Relaxed structures from a DFT study of (1,3-cyclohexadiene)(methylcyclopentadienyl)iridium adsorbed on hydroxylated α-Al2O3(0001), with 15.3 bridging OH per nm²

They can include metastable forms and reference structures, such as a clean host or a free molecule. Learned potentials proposed many of the starting structures, and made any amorphous part.

The free adsorbate (C12H15Ir), relaxed in r2SCAN+rVV10:
28
C12H15Ir
Ir -0.473 0.326 -0.028
C 0.913 1.787 0.809
C 1.082 1.773 -0.618
C 2.338 1.437 -1.348
C -0.139 2.236 -1.204
C -1.067 2.512 -0.161
C -0.43 2.219 1.081
H 1.671 1.549 1.538
H 2.122 1.052 -2.345
H 2.967 2.325 -1.461
H 2.913 0.684 -0.809
H -0.322 2.337 -2.263
H -2.081 2.857 -0.286
H -0.871 2.328 2.059
C -0.445 -2.255 1.619
C 0.524 -2.526 0.461
C 0.233 -1.571 -0.681
C -1.126 -1.363 -1.117
C -2.027 -1.107 -0.036
C -1.377 -1.117 1.252
H -1.03 -3.15 1.864
H 0.103 -1.986 2.525
H 1.558 -2.387 0.783
H 0.444 -3.562 0.111
H 0.985 -1.559 -1.468
H -1.435 -1.286 -2.153
H -3.06 -0.826 -0.202
H -1.967 -0.727 2.078

A slab (Al49C12H36IrO84), relaxed in r2SCAN+rVV10 with the first 35 atoms held:
182
Lattice="12.5758 0 0 -6.2879 10.891 0 0 0 31" pbc="T T F"
Al 0.001 0 5
Al 8.085 1.556 5
Al 3.594 3.112 5
Al -0.897 4.668 5
Al 7.187 6.224 5
Al 2.696 7.78 5
Al -1.796 9.335 5
O 11.002 0.59 5.137
O 1.299 1.069 5.137
O 3.871 1.453 5.137
O 6.511 2.146 5.137
O 9.383 2.625 5.137
O -0.621 3.009 5.137
O 2.019 3.702 5.137
O 4.892 4.181 5.137
O 7.464 4.565 5.137
O -2.472 5.258 5.137
O 0.401 5.737 5.137
O 2.972 6.121 5.137
O 5.612 6.814 5.137
O -4.091 7.293 5.137
O -1.519 7.677 5.137
O 1.121 8.369 5.137
O 3.994 8.848 5.137
O 6.565 9.233 5.137
O -3.37 9.925 5.137
O -0.498 10.404 5.137
O 2.074 10.789 5.137
Al 5.391 1.038 6.002
Al 0.899 2.594 6.002
Al 8.984 4.149 6.002
Al 4.492 5.705 6.002
Al 0.001 7.261 6.002
Al -4.49 8.817 6.002
Al 3.594 10.373 6.002
Al 2.695 0.519 6.28
Al 10.78 2.075 6.281
Al 6.289 3.631 6.281
Al 1.797 5.187 6.281
Al -2.694 6.742 6.281
Al 5.39 8.299 6.281
Al 0.899 9.854 6.281
O 4.275 0.066 7.28
O 6.789 0.56 7.278
O 9.597 0.933 7.28
O -0.217 1.622 7.281
O 2.297 2.115 7.277
O 5.107 2.489 7.279
O 7.868 3.177 7.283
O 10.382 3.671 7.279
O 0.614 4.045 7.279
O 3.377 4.733 7.281
O 5.891 5.227 7.279
O 8.699 5.601 7.28
O -1.115 6.289 7.28
O 1.399 6.783 7.279
O 4.208 7.156 7.279
O 6.97 7.845 7.282
O -3.093 8.338 7.277
O -0.283 8.711 7.278
O 2.478 9.4 7.281
O 4.992 9.894 7.278
O -4.776 10.268 7.278
Al 2.697 7.778 8.15
Al -1.795 9.334 8.148
Al 0.001 -0.001 8.15
Al 8.086 1.554 8.155
Al 3.595 3.11 8.151
Al -0.898 4.667 8.151
Al 7.188 6.222 8.152
Al 5.388 1.038 8.611
Al 0.896 2.595 8.611
Al 8.98 4.149 8.613
Al 4.49 5.705 8.612
Al -0.002 7.262 8.611
Al -4.495 8.817 8.61
Al 3.589 10.373 8.613
O 8.359 0.12 9.468
O 11.185 0.478 9.468
O 1.111 0.966 9.464
O 3.868 1.68 9.46
O 6.693 2.032 9.473
O 9.197 2.52 9.469
O -0.623 3.233 9.464
O 2.203 3.59 9.467
O 4.707 4.077 9.467
O 7.463 4.789 9.467
O -2.29 5.145 9.47
O 0.214 5.631 9.465
O 2.97 6.344 9.461
O 5.798 6.701 9.469
O 8.299 7.189 9.468
O -1.523 7.898 9.461
O 1.303 8.257 9.472
O 3.809 8.742 9.465
O 6.564 9.457 9.466
O -3.191 9.81 9.465
O -0.682 10.297 9.46
Al 2.694 0.519 10.382
Al 10.781 2.074 10.389
Al 6.29 3.629 10.391
Al 1.799 5.185 10.387
Al -2.696 6.742 10.387
Al 5.393 8.297 10.389
Al 0.896 9.852 10.398
Al 12.553 0.019 10.72
Al 8.064 1.574 10.729
Al 3.57 3.133 10.722
Al -0.919 4.686 10.721
Al 7.165 6.244 10.724
Al 2.677 7.797 10.717
Al -1.817 9.353 10.713
O 6.94 0.443 11.616
H 4.823 0.617 11.598
O 9.607 1.1 11.57
O -0.421 1.542 11.628
O 2.447 2 11.612
H 0.333 2.156 11.647
O 5.11 2.657 11.575
O 7.663 3.097 11.631
O -2.042 3.558 11.614
O 0.622 4.212 11.567
O 3.169 4.654 11.626
O 6.042 5.111 11.613
O 8.707 5.773 11.576
O -1.311 6.217 11.618
O 1.548 6.67 11.603
H -0.562 6.839 11.598
O 4.216 7.32 11.566
O 6.764 7.765 11.631
O -2.934 8.226 11.622
O -0.284 8.894 11.579
O 2.284 9.322 11.623
O 5.141 9.778 11.61
H 3.038 9.938 11.64
O -4.771 10.441 11.58
O -2.214 10.889 11.591
H 8.416 3.711 11.656
H 3.919 5.272 11.652
H 7.515 8.381 11.662
H 2.846 1.721 12.441
H -1.644 3.269 12.438
H 6.438 4.827 12.44
H 1.913 6.39 12.446
H -2.509 7.947 12.44
H 5.536 9.494 12.438
H 7.307 0.142 12.451
H 9.773 1.352 12.478
H 5.261 2.937 12.477
H 0.806 4.446 12.477
H 8.856 6.068 12.474
H 4.388 7.558 12.476
H -0.199 9.149 12.504
H -4.643 10.761 12.473
H 1.65 8.534 13.613
H 5.393 0.666 13.726
H -0.426 6.801 13.703
H -2.837 9.89 13.704
C 0.036 7.29 14.55
C 1.133 8.201 14.504
C 4.989 0.254 14.643
C -2.388 10.215 14.634
Ir -0.656 9.277 15.428
H -2.216 6.081 15.645
C 1.399 8.625 15.842
C -0.378 7.142 15.912
C -2.681 9.681 15.94
C 5.552 0.448 15.957
H 6.503 0.974 15.986
H -3.35 8.822 15.957
H 2.171 9.317 16.142
C -1.449 6.229 16.406
H -1.033 5.248 16.656
C 0.488 7.952 16.724
H 2.51 0.244 17.085
C 4.643 0.714 17.141
H 4.284 1.75 17.109
C -2.814 10.612 17.129
H -1.926 6.628 17.301
H 0.47 8.015 17.801
H -2.827 10.018 18.047
H 5.222 0.616 18.062

A slab (Al49C12H36IrO84), relaxed in r2SCAN+rVV10 with the first 35 atoms held:
182
Lattice="12.5758 0 0 -6.2879 10.891 0 0 0 31" pbc="T T F"
Al 0.001 0 5
Al 8.085 1.556 5
Al 3.594 3.112 5
Al -0.897 4.668 5
Al 7.187 6.224 5
Al 2.696 7.78 5
Al -1.796 9.335 5
O 11.002 0.59 5.137
O 1.299 1.069 5.137
O 3.871 1.453 5.137
O 6.511 2.146 5.137
O 9.383 2.625 5.137
O -0.621 3.009 5.137
O 2.019 3.702 5.137
O 4.892 4.181 5.137
O 7.464 4.565 5.137
O -2.472 5.258 5.137
O 0.401 5.737 5.137
O 2.972 6.121 5.137
O 5.612 6.814 5.137
O -4.091 7.293 5.137
O -1.519 7.677 5.137
O 1.121 8.369 5.137
O 3.994 8.848 5.137
O 6.565 9.233 5.137
O -3.37 9.925 5.137
O -0.498 10.404 5.137
O 2.074 10.789 5.137
Al 5.391 1.038 6.002
Al 0.899 2.594 6.002
Al 8.984 4.149 6.002
Al 4.492 5.705 6.002
Al 0.001 7.261 6.002
Al -4.49 8.817 6.002
Al 3.594 10.373 6.002
Al 2.695 0.519 6.28
Al 10.78 2.075 6.281
Al 6.289 3.631 6.281
Al 1.797 5.187 6.281
Al -2.694 6.742 6.281
Al 5.39 8.299 6.281
Al 0.899 9.854 6.281
O 4.274 0.066 7.28
O 6.789 0.56 7.279
O 9.597 0.933 7.28
O -0.217 1.622 7.28
O 2.297 2.115 7.277
O 5.107 2.489 7.279
O 7.868 3.177 7.283
O 10.381 3.67 7.278
O 0.614 4.045 7.278
O 3.377 4.733 7.28
O 5.891 5.227 7.279
O 8.699 5.6 7.279
O -1.115 6.289 7.28
O 1.399 6.783 7.278
O 4.208 7.156 7.278
O 6.97 7.845 7.282
O -3.093 8.338 7.277
O -0.284 8.712 7.278
O 2.478 9.401 7.281
O 4.992 9.894 7.278
O -4.776 10.268 7.278
Al 0 -0.001 8.15
Al 2.696 7.778 8.149
Al -1.796 9.333 8.148
Al 8.086 1.554 8.155
Al 3.595 3.11 8.15
Al -0.898 4.667 8.15
Al 7.188 6.221 8.152
Al 5.388 1.038 8.611
Al 0.896 2.596 8.61
Al 8.98 4.149 8.613
Al 4.49 5.706 8.612
Al -0.002 7.262 8.611
Al -4.496 8.817 8.61
Al 3.589 10.373 8.613
O 8.359 0.121 9.467
O 11.185 0.478 9.467
O 1.111 0.965 9.464
O 3.868 1.68 9.461
O 6.692 2.032 9.475
O 9.196 2.52 9.469
O -0.623 3.233 9.463
O 2.203 3.59 9.467
O 4.707 4.077 9.467
O 7.463 4.788 9.467
O -2.29 5.145 9.468
O 0.214 5.631 9.464
O 2.97 6.344 9.461
O 5.797 6.701 9.469
O 8.298 7.189 9.468
O -1.522 7.899 9.461
O 1.302 8.258 9.47
O 3.809 8.742 9.464
O 6.564 9.457 9.466
O -3.192 9.81 9.467
O -0.683 10.297 9.461
Al 2.693 0.518 10.382
Al 10.781 2.074 10.388
Al 6.29 3.629 10.391
Al 1.798 5.186 10.388
Al -2.696 6.742 10.386
Al 5.392 8.296 10.389
Al 0.896 9.852 10.397
Al 12.552 0.019 10.719
Al 8.064 1.574 10.729
Al 3.569 3.134 10.72
Al -0.919 4.687 10.721
Al 7.165 6.244 10.724
Al 2.677 7.797 10.716
Al -1.816 9.352 10.715
O 6.943 0.443 11.619
H 4.819 0.618 11.593
O 9.608 1.1 11.569
O -0.421 1.542 11.627
O 2.446 2.001 11.612
H 0.331 2.158 11.648
O 5.109 2.658 11.578
O 7.663 3.097 11.633
O -2.043 3.558 11.611
O 0.621 4.213 11.568
O 3.168 4.654 11.626
O 6.043 5.11 11.615
O 8.707 5.773 11.574
O -1.313 6.217 11.617
O 1.545 6.67 11.598
H -0.562 6.838 11.605
O 4.215 7.321 11.566
O 6.763 7.765 11.631
O -2.931 8.224 11.625
O -0.283 8.894 11.582
O 2.284 9.324 11.618
O 5.139 9.779 11.608
H 3.039 9.937 11.637
O -4.773 10.444 11.584
O -2.217 10.889 11.591
H 8.416 3.711 11.655
H 3.916 5.274 11.653
H 7.514 8.382 11.664
H 7.324 0.129 12.444
H 2.847 1.723 12.44
H -1.65 3.275 12.44
H 6.446 4.827 12.439
H 1.899 6.399 12.448
H -2.496 7.931 12.431
H 5.529 9.497 12.439
H 9.778 1.349 12.477
H 5.25 2.96 12.475
H 0.799 4.454 12.477
H 8.864 6.058 12.474
H 4.38 7.562 12.477
H -0.199 9.148 12.508
H -4.656 10.786 12.471
H 1.621 8.479 13.579
H 5.431 0.642 13.669
H -0.34 6.786 13.739
H -2.886 9.79 13.724
C 1.214 8.148 14.529
C 5.041 0.16 14.553
C 0.131 7.212 14.618
C -2.33 10.125 14.586
Ir -0.474 9.085 15.415
H 7.332 1.426 15.489
C 1.58 8.702 15.809
H 2.243 9.566 15.771
C 5.535 0.334 15.884
C -2.511 9.717 15.941
C -0.346 7.033 15.967
H -1.29 6.501 16.062
C 6.618 1.272 16.299
H -3.255 9.021 16.299
H 6.201 2.247 16.567
C -1.558 10.416 16.758
H 2.759 7.278 16.911
H 1.006 5.753 17.046
C 1.793 7.791 17.001
C 0.638 6.786 17.094
H 7.16 0.89 17.165
H -1.475 10.368 17.833
H 1.85 8.398 17.908
H 0.116 6.884 18.049

A slab (Al49C12H36IrO84), relaxed in r2SCAN+rVV10 with the first 35 atoms held:
182
Lattice="12.5758 0 0 -6.2879 10.891 0 0 0 31" pbc="T T F"
Al 0.001 0 5
Al 8.085 1.556 5
Al 3.594 3.112 5
Al -0.897 4.668 5
Al 7.187 6.224 5
Al 2.696 7.78 5
Al -1.796 9.335 5
O 11.002 0.59 5.137
O 1.299 1.069 5.137
O 3.871 1.453 5.137
O 6.511 2.146 5.137
O 9.383 2.625 5.137
O -0.621 3.009 5.137
O 2.019 3.702 5.137
O 4.892 4.181 5.137
O 7.464 4.565 5.137
O -2.472 5.258 5.137
O 0.401 5.737 5.137
O 2.972 6.121 5.137
O 5.612 6.814 5.137
O -4.091 7.293 5.137
O -1.519 7.677 5.137
O 1.121 8.369 5.137
O 3.994 8.848 5.137
O 6.565 9.233 5.137
O -3.37 9.925 5.137
O -0.498 10.404 5.137
O 2.074 10.789 5.137
Al 5.391 1.038 6.002
Al 0.899 2.594 6.002
Al 8.984 4.149 6.002
Al 4.492 5.705 6.002
Al 0.001 7.261 6.002
Al -4.49 8.817 6.002
Al 3.594 10.373 6.002
Al 2.695 0.519 6.281
Al 10.78 2.075 6.281
Al 6.289 3.631 6.282
Al 1.797 5.187 6.282
Al -2.694 6.742 6.281
Al 5.39 8.298 6.282
Al 0.899 9.854 6.281
O 4.275 0.066 7.281
O 6.789 0.56 7.278
O 9.598 0.933 7.28
O -0.216 1.622 7.28
O 2.297 2.116 7.277
O 5.107 2.489 7.279
O 7.868 3.177 7.283
O 10.381 3.671 7.278
O 0.615 4.045 7.279
O 3.377 4.733 7.281
O 5.891 5.227 7.279
O 8.699 5.601 7.28
O -1.114 6.289 7.281
O 1.4 6.782 7.279
O 4.208 7.156 7.281
O 6.97 7.845 7.283
O -3.092 8.338 7.278
O -0.283 8.711 7.278
O 2.479 9.4 7.282
O 4.993 9.894 7.279
O -4.775 10.268 7.279
Al -1.795 9.334 8.148
Al 0.002 0 8.15
Al 8.086 1.554 8.153
Al 3.595 3.111 8.151
Al -0.897 4.666 8.151
Al 7.187 6.222 8.154
Al 2.697 7.778 8.153
Al 5.388 1.038 8.612
Al 0.897 2.595 8.611
Al 8.979 4.151 8.613
Al 4.49 5.706 8.614
Al -0.001 7.261 8.612
Al -4.494 8.817 8.612
Al 3.591 10.373 8.612
O 8.361 0.122 9.466
O 11.186 0.477 9.466
O 1.113 0.965 9.464
O 3.868 1.679 9.459
O 6.693 2.032 9.475
O 9.196 2.521 9.467
O -0.624 3.233 9.462
O 2.202 3.591 9.469
O 4.707 4.077 9.468
O 7.462 4.79 9.467
O -2.289 5.146 9.469
O 0.214 5.632 9.467
O 2.971 6.344 9.466
O 5.797 6.703 9.472
O 8.299 7.189 9.469
O -1.521 7.9 9.463
O 1.305 8.257 9.47
O 3.808 8.744 9.469
O 6.566 9.457 9.47
O -3.192 9.81 9.47
O -0.68 10.297 9.459
Al 2.696 0.519 10.392
Al 10.778 2.074 10.384
Al 6.29 3.631 10.394
Al 1.797 5.185 10.391
Al -2.694 6.742 10.386
Al 5.391 8.298 10.392
Al 0.901 9.853 10.388
Al 12.557 0.019 10.719
Al 8.063 1.577 10.727
Al 3.573 3.127 10.72
Al -0.922 4.689 10.723
Al 7.165 6.246 10.727
Al 2.673 7.799 10.726
Al -1.814 9.354 10.714
O 6.946 0.442 11.622
H 4.819 0.624 11.601
O 9.607 1.101 11.57
O -0.416 1.551 11.613
O 2.451 2.001 11.608
H 0.332 2.174 11.593
O 5.113 2.657 11.574
O 7.665 3.099 11.631
O -2.046 3.557 11.609
O 0.619 4.212 11.57
O 3.176 4.654 11.625
O 6.041 5.112 11.615
H 3.927 5.271 11.647
O 8.707 5.773 11.572
O -1.32 6.212 11.627
O 1.545 6.667 11.608
H -0.563 6.822 11.649
O 4.215 7.324 11.572
O 6.764 7.767 11.634
O -2.932 8.226 11.623
O -0.277 8.884 11.571
O 2.275 9.321 11.629
O 5.142 9.783 11.614
O -4.774 10.455 11.599
O -2.208 10.885 11.587
H 8.419 3.712 11.652
H 7.514 8.383 11.669
H 3.031 9.932 11.651
H 7.364 0.135 12.431
H -1.658 3.281 12.443
H 6.435 4.825 12.442
H -2.503 7.911 12.423
H 5.543 9.5 12.439
H 9.772 1.364 12.475
H 2.795 1.744 12.473
H 5.241 2.926 12.484
H 0.764 4.452 12.486
H 8.873 6.037 12.476
H 1.913 6.392 12.451
H 4.381 7.579 12.478
H -0.126 9.152 12.477
H -4.654 10.817 12.481
H 0.628 2.021 13.66
H 2.58 3.733 13.675
H -3.027 9.948 13.653
H 5.263 0.827 13.766
C 4.689 0.475 14.609
C 1.079 2.378 14.578
C 2.156 3.327 14.588
C -2.669 10.426 14.553
Ir 2.811 1.483 15.419
H -4.951 9.117 15.441
H 0.117 0.989 15.902
C 0.772 1.859 15.887
C 2.683 3.553 15.911
C -3.179 10.235 15.875
C 4.847 0.873 15.971
H 3.626 4.095 15.951
H 5.573 1.579 16.343
C -4.255 9.279 16.266
H -3.827 8.31 16.537
C 3.891 0.158 16.768
H -0.375 3.296 17.006
H 1.357 4.851 16.999
C 0.603 2.801 17.062
C 1.744 3.826 17.069
H -4.82 9.647 17.123
H 3.789 0.201 17.84
H 0.602 2.219 17.987
H 2.306 3.772 18.004

A slab (Al49C12H36IrO84), relaxed in r2SCAN+rVV10 with the first 35 atoms held:
182
Lattice="12.5758 0 0 -6.2879 10.891 0 0 0 31" pbc="T T F"
Al 0.001 0 5
Al 8.085 1.556 5
Al 3.594 3.112 5
Al -0.897 4.668 5
Al 7.187 6.224 5
Al 2.696 7.78 5
Al -1.796 9.335 5
O 11.002 0.59 5.137
O 1.299 1.069 5.137
O 3.871 1.453 5.137
O 6.511 2.146 5.137
O 9.383 2.625 5.137
O -0.621 3.009 5.137
O 2.019 3.702 5.137
O 4.892 4.181 5.137
O 7.464 4.565 5.137
O -2.472 5.258 5.137
O 0.401 5.737 5.137
O 2.972 6.121 5.137
O 5.612 6.814 5.137
O -4.091 7.293 5.137
O -1.519 7.677 5.137
O 1.121 8.369 5.137
O 3.994 8.848 5.137
O 6.565 9.233 5.137
O -3.37 9.925 5.137
O -0.498 10.404 5.137
O 2.074 10.789 5.137
Al 5.391 1.038 6.002
Al 0.899 2.594 6.002
Al 8.984 4.149 6.002
Al 4.492 5.705 6.002
Al 0.001 7.261 6.002
Al -4.49 8.817 6.002
Al 3.594 10.373 6.002
Al 2.694 0.521 6.281
Al 10.781 2.075 6.281
Al 6.289 3.63 6.28
Al 1.797 5.187 6.282
Al -2.694 6.742 6.28
Al 5.39 8.299 6.281
Al 0.899 9.854 6.28
O 4.274 0.067 7.28
O 6.79 0.559 7.276
O 9.6 0.932 7.278
O -0.216 1.623 7.281
O 2.297 2.117 7.278
O 5.107 2.49 7.278
O 7.87 3.175 7.28
O 10.382 3.672 7.279
O 0.614 4.047 7.279
O 3.378 4.733 7.282
O 5.891 5.225 7.275
O 8.699 5.6 7.278
O -1.116 6.291 7.284
O 1.398 6.782 7.279
O 4.207 7.155 7.278
O 6.97 7.843 7.279
O -3.093 8.339 7.28
O -0.286 8.711 7.28
O 2.479 9.4 7.279
O 4.995 9.894 7.279
O -4.775 10.267 7.28
Al 8.089 1.551 8.149
Al 7.185 6.221 8.143
Al 2.696 7.778 8.149
Al -1.798 9.338 8.146
Al 0.002 0.002 8.16
Al 3.593 3.11 8.156
Al -0.896 4.666 8.154
Al 5.387 1.042 8.608
Al 0.897 2.597 8.617
Al 8.983 4.143 8.61
Al 4.484 5.701 8.61
Al -0.005 7.263 8.613
Al -4.493 8.821 8.608
Al 3.599 10.371 8.612
O 8.365 0.117 9.46
O 11.193 0.469 9.472
O 1.111 0.964 9.465
O 3.872 1.685 9.458
O 6.699 2.028 9.464
O 9.204 2.515 9.466
O -0.623 3.238 9.466
O 2.204 3.599 9.468
O 4.708 4.076 9.469
O 7.459 4.778 9.459
O -2.293 5.147 9.468
O 0.208 5.638 9.472
O 2.97 6.345 9.467
O 5.789 6.69 9.466
O 8.294 7.185 9.464
O -1.529 7.906 9.473
O 1.303 8.257 9.467
O 3.81 8.74 9.464
O 6.569 9.444 9.466
O -3.19 9.82 9.474
O -0.678 10.299 9.456
Al 2.699 0.551 10.397
Al 10.794 2.066 10.39
Al 6.288 3.611 10.387
Al 1.793 5.189 10.394
Al -2.704 6.743 10.375
Al 5.393 8.29 10.391
Al 0.902 9.852 10.381
Al 8.073 1.57 10.718
Al 3.577 3.146 10.735
Al -0.929 4.697 10.73
Al 7.15 6.201 10.706
Al 2.679 7.796 10.718
Al -1.806 9.377 10.708
Al -6.278 10.888 10.74
O 4.088 0.003 11.607
O 6.943 0.441 11.604
H 4.832 0.627 11.642
O 9.61 1.093 11.571
O -0.415 1.536 11.617
O 2.43 2.036 11.582
O 5.117 2.646 11.564
O 7.669 3.089 11.625
O -2.047 3.555 11.613
H 8.43 3.694 11.645
O 0.611 4.232 11.576
O 3.17 4.667 11.633
O 6.039 5.086 11.616
O 8.704 5.781 11.558
O -1.345 6.236 11.624
O 1.547 6.679 11.613
O 4.212 7.337 11.595
O 6.761 7.72 11.609
H 7.588 8.214 11.583
O -2.995 8.284 11.621
O -0.284 8.88 11.572
O 2.283 9.33 11.611
O 5.171 9.76 11.609
H 3.027 9.957 11.589
O -4.737 10.564 11.636
H 0.353 2.132 11.652
H 3.915 5.29 11.667
H -0.588 6.845 11.651
H -4.311 9.752 11.919
H 7.326 0.173 12.443
H 2.668 1.673 12.437
H -1.66 3.272 12.445
H 6.443 4.791 12.436
H 1.943 6.394 12.44
H 9.748 1.343 12.485
H 5.281 2.88 12.477
H 0.789 4.471 12.485
H 8.871 5.972 12.481
H 4.332 7.685 12.483
H -2.61 7.982 12.45
H -0.134 9.169 12.472
H 5.498 9.509 12.481
H 11.543 0.489 13.636
H 5.805 6.729 13.692
H 3.128 9.69 13.687
H -4.831 8.397 13.838
C 11.094 0.042 14.514
C 3.689 10.042 14.54
C 6.147 7.113 14.645
C 7.242 8.034 14.725
Ir 5.482 8.967 15.448
H 0.837 1.214 15.487
C 11.552 0.233 15.856
H 4.558 6.368 15.883
C 5.514 6.888 15.92
C 3.453 9.68 15.901
C 7.471 8.528 16.058
H -4.434 9.381 16.133
C 0.086 1.136 16.275
H 2.679 9.014 16.252
H -0.291 2.142 16.48
C 4.404 10.365 16.727
H 6.715 5.541 17.092
C 6.357 6.577 17.142
H 0.573 0.77 17.179
H 8.491 7.038 17.23
C 7.528 7.564 17.228
H 4.457 10.34 17.804
H 5.73 6.644 18.033
H 7.485 8.134 18.159
